Relaxed structures: Pnma NdScO3(100) on P-4m2 AlInP2(112) [zincblende (110)]

1 cell of NdScO3(100) on 1 of AlInP2(112), with [001] along [1-10]; the film is strained by +1.5% and +0.2% in the plane and −0.9% along its normal. The learned potential PET-MAD placed the film on the substrate, for up to three pairs of terminations. DFT then relaxed up to 6 Å on each side of the interface, with the rest of the substrate held and the rest of the film rigid, and the same atoms of each slab alone.

The interface (9 Al, 9 In, 14 Nd, 42 O, 18 P and 14 Sc atoms), relaxed in r2SCAN+rVV10:
106
Lattice="5.6563 0 0 0 8.0216 0 0 0 50.4" pbc="T T F"
P 4.181 5.844 6.635
P 3.98 2.04 6.798
In 5.264 7.989 7.314
Al 5.234 3.911 7.361
P 1.394 3.85 8.837
In 2.826 5.938 8.811
Al 2.815 1.945 8.858
P 1.422 0.022 9.029
P 4.225 1.855 10.812
Al 5.641 7.956 10.945
In 5.631 3.963 10.954
P 4.2 6.053 10.981
P 1.414 7.875 12.836
In 2.828 1.949 12.926
Al 2.828 5.96 12.926
P 1.414 4.045 13.016
P 4.242 5.881 14.841
Al 0 3.966 14.931
In 0 7.977 14.931
P 4.242 2.051 15.021
P 1.414 3.887 16.847
Al 2.828 1.972 16.937
In 2.828 5.983 16.937
P 1.414 0.057 17.027
P 4.221 1.874 18.874
In 5.643 3.967 18.939
Al 5.654 7.99 18.932
P 4.242 6.074 19.04
P 1.432 7.888 20.838
In 2.809 1.995 20.986
P 1.397 4.083 21.035
Al 2.833 5.96 20.968
In 5.467 7.89 22.74
Al 5.603 4.082 22.916
P 3.995 5.839 23.009
P 4.22 2.107 23.091
O 0.745 4.173 24.507
O 0.75 7.766 24.66
Sc 2.55 4.039 25.55
Nd 5.56 1.951 25.631
Sc 2.529 7.899 25.611
O 2.167 1.969 25.848
Nd 5.4 5.971 25.886
O 3.058 5.97 25.998
O 4.277 0.33 26.698
O 4.26 3.596 26.682
O 1.391 4.316 27.246
O 1.442 7.652 27.325
Nd 2.636 1.96 28.148
O 4.886 5.975 28.275
O 0.299 1.968 28.542
Sc 5.388 3.976 28.455
Sc 5.391 7.971 28.468
Nd 2.555 5.958 28.559
O 3.685 3.533 29.538
O 3.702 0.414 29.556
O 0.841 4.322 30.173
O 0.845 7.622 30.169
Nd 5.372 1.963 30.979
O 3.159 5.973 31.043
Sc 2.586 3.967 31.27
Sc 2.587 7.979 31.271
O 2.014 1.962 31.498
Nd 5.457 5.974 31.56
O 4.329 0.315 32.37
O 4.33 3.611 32.371
O 1.504 4.322 33.044
O 1.499 7.623 33.041
Nd 2.63 1.963 33.851
O 4.843 5.973 33.913
Sc 5.416 3.967 34.141
Sc 5.414 7.979 34.142
O 0.331 1.962 34.37
Nd 2.544 5.974 34.432
O 3.671 0.313 35.241
O 3.672 3.612 35.242
O 0.841 4.322 35.916
O 0.845 7.622 35.912
Nd 5.372 1.963 36.722
O 3.159 5.973 36.785
Sc 2.586 3.967 37.013
Sc 2.587 7.979 37.014
O 2.014 1.962 37.241
Nd 5.457 5.974 37.303
O 4.329 0.315 38.113
O 4.33 3.611 38.113
O 1.504 4.322 38.787
O 1.499 7.623 38.784
Nd 2.616 1.965 39.614
O 4.905 5.975 39.79
Sc 5.452 3.956 39.926
Sc 5.452 7.993 39.926
O 0.304 1.964 40.133
Nd 2.501 5.974 40.218
O 3.697 0.341 41.013
O 3.7 3.582 41.015
O 0.952 4.359 41.656
O 0.953 7.588 41.655
Sc 2.76 0.055 42.742
Nd 5.456 1.967 42.651
Sc 2.761 3.873 42.743
O 2.984 5.975 42.678
Nd 5.317 5.977 42.988
O 2.087 1.965 43.063
O 4.539 0.074 43.689
O 4.539 3.853 43.69

The strained slab of Pnma NdScO3(100) alone (14 Nd, 42 O and 14 Sc atoms), relaxed in r2SCAN+rVV10:
70
Lattice="5.6563 0 0 0 8.0216 0 0 0 33.6" pbc="T T F"
O 0.597 4.099 7.348
O 0.597 7.833 7.347
O 3.109 5.965 7.934
Nd 5.52 1.955 8.077
Sc 2.385 4.071 8.243
Sc 2.385 7.86 8.242
O 2.136 1.955 8.343
Nd 5.351 5.966 8.406
O 4.179 0.383 9.344
O 4.179 3.526 9.344
O 1.451 4.403 9.975
O 1.451 7.527 9.973
Nd 2.68 1.954 10.726
O 4.785 5.965 10.835
Sc 5.357 3.963 11.047
Sc 5.358 7.967 11.047
O 0.314 1.954 11.141
Nd 2.512 5.966 11.368
O 3.691 0.397 12.201
O 3.689 3.511 12.201
O 0.817 4.314 12.822
O 0.822 7.614 12.819
Nd 5.348 1.955 13.629
O 3.135 5.965 13.692
Sc 2.562 3.959 13.92
Sc 2.563 7.971 13.92
O 1.991 1.954 14.148
Nd 5.434 5.966 14.21
O 4.306 0.307 15.019
O 4.307 3.603 15.02
O 1.481 4.313 15.693
O 1.476 7.614 15.69
Nd 2.607 1.955 16.5
O 4.819 5.965 16.562
Sc 5.392 3.959 16.79
Sc 5.391 7.971 16.791
O 0.307 1.954 17.019
Nd 2.521 5.966 17.081
O 3.647 0.304 17.89
O 3.648 3.604 17.891
O 0.817 4.314 18.565
O 0.822 7.614 18.562
Nd 5.348 1.955 19.372
O 3.135 5.965 19.435
Sc 2.562 3.959 19.663
Sc 2.563 7.971 19.663
O 1.991 1.954 19.89
Nd 5.434 5.966 19.952
O 4.306 0.307 20.762
O 4.307 3.603 20.763
O 1.481 4.313 21.436
O 1.476 7.614 21.433
Nd 2.592 1.956 22.263
O 4.881 5.967 22.439
Sc 5.429 3.948 22.575
Sc 5.428 7.985 22.576
O 0.28 1.956 22.782
Nd 2.478 5.966 22.867
O 3.674 0.332 23.662
O 3.676 3.574 23.664
O 0.929 4.351 24.305
O 0.929 7.58 24.304
Nd 5.433 1.959 25.3
O 2.96 5.967 25.328
Sc 2.736 0.047 25.391
Sc 2.737 3.865 25.392
Nd 5.293 5.969 25.637
O 2.064 1.956 25.712
O 4.516 0.066 26.339
O 4.516 3.844 26.339
